Relaxed structures: Pm-3m Sr3BiN(110) on Fd-3m Si(110)

1 cell of Sr3BiN(110) on 2 of Si(110), with [001] along [001]; the film is strained by +4.3% and +4.3% in the plane and −1.7% along its normal. The learned potential PET-MAD placed the film on the substrate, for up to three pairs of terminations. DFT then relaxed up to 6 Å on each side of the interface, with the rest of the substrate held and the rest of the film rigid, and the same atoms of each slab alone.

The interface (6 Bi, 4 H, 6 N, 48 Si and 18 Sr atoms), relaxed in r2SCAN+rVV10:
82
Lattice="0 5.431 0 -7.6806 0 0 0 0 60.48" pbc="T T F"
H -7.673 2.223 7.914
H -3.832 2.223 7.914
H -5.749 4.58 7.914
H -1.909 4.58 7.914
Si -5.753 0.02 9.13
Si -1.913 0.02 9.13
Si -7.672 1.355 9.131
Si -3.832 1.355 9.131
Si -7.675 2.723 11.03
Si -3.835 2.723 11.03
Si -5.754 4.077 11.029
Si -1.914 4.077 11.029
Si -5.758 0.004 12.944
Si -1.918 0.004 12.944
Si -7.677 1.359 12.943
Si -3.836 1.359 12.943
Si -3.84 2.716 14.857
Si 0 2.716 14.857
Si -5.76 4.073 14.857
Si -1.92 4.073 14.857
Si -5.76 0 16.778
Si -1.92 0 16.778
Si -3.84 1.358 16.778
Si 0 1.358 16.778
Si -3.84 2.716 18.698
Si 0 2.716 18.698
Si -5.76 4.073 18.698
Si -1.92 4.073 18.698
Si -5.76 0 20.618
Si -1.92 0 20.618
Si -3.84 1.358 20.618
Si 0 1.358 20.618
Si -3.84 2.716 22.538
Si 0 2.716 22.538
Si -5.76 4.073 22.538
Si -1.92 4.073 22.538
Si -5.76 0 24.458
Si -1.92 0 24.458
Si -3.84 1.358 24.458
Si 0 1.358 24.458
Si -1.932 4.029 26.318
Si -7.669 2.726 26.355
Si -3.858 2.673 26.438
Si -5.774 4.134 26.457
Si -1.847 5.301 28.268
Si -5.845 0.069 28.447
Si -3.815 1.278 28.391
Si -0.168 1.502 28.353
Si -1.348 3.326 29.606
Si -3.539 2.595 30.339
Si -5.384 4.104 30.299
Si -7.295 3.339 31.214
Sr -2.481 5.394 31.781
Sr -4.239 2.591 33.481
Bi -0.316 2.518 33.614
N -3.887 5.26 33.698
Sr -6.048 5.277 35.039
Sr -2.22 5.25 35.435
Bi -3.943 2.556 37.12
N -0.068 5.292 37.076
Sr -0.022 2.566 37.154
Sr -5.809 5.283 38.89
Sr -1.969 5.283 38.89
Sr -3.889 2.568 40.7
Bi -0.049 2.568 40.7
N -3.889 5.283 40.7
Sr -5.809 5.283 42.511
Sr -1.969 5.283 42.511
Bi -3.889 2.568 44.322
Sr -0.049 2.568 44.322
N -0.049 5.283 44.322
Sr -5.809 5.283 46.132
Sr -1.969 5.283 46.132
Sr -3.889 2.568 47.943
Bi -0.049 2.568 47.943
N -3.889 5.283 47.943
Sr -5.962 5.282 49.543
Sr -2.18 5.284 50.042
Bi -4.09 2.572 51.487
Sr -0.194 2.573 51.49
N -7.532 5.281 51.502
Sr -5.691 5.286 52.943

The strained slab of Pm-3m Sr3BiN(110) alone (6 Bi, 6 N and 18 Sr atoms), relaxed in r2SCAN+rVV10:
30
Lattice="0 5.431 0 -7.6806 0 0 0 0 34.56" pbc="T T F"
Sr -1.768 5.275 6.856
Sr -3.955 2.535 8.345
Bi -0.241 2.559 8.302
N -3.628 5.295 8.305
Sr -5.992 5.269 9.752
Sr -2.089 5.268 10.262
N -7.655 5.27 11.83
Sr -7.615 2.555 11.853
Bi -3.908 2.558 11.867
Sr -5.724 5.271 13.646
Sr -1.884 5.271 13.646
Bi -7.644 2.555 15.456
Sr -3.804 2.555 15.456
N -3.804 5.271 15.456
Sr -5.724 5.271 17.267
Sr -1.884 5.271 17.267
Sr -7.644 2.555 19.077
Bi -3.804 2.555 19.077
N -7.644 5.271 19.077
Sr -5.724 5.271 20.888
Sr -1.884 5.271 20.888
Bi -7.644 2.555 22.699
Sr -3.804 2.555 22.699
N -3.804 5.271 22.699
Sr -5.877 5.27 24.299
Sr -2.095 5.271 24.797
Bi -4.005 2.56 26.243
Sr -0.11 2.56 26.246
N -7.448 5.268 26.258
Sr -5.606 5.273 27.699
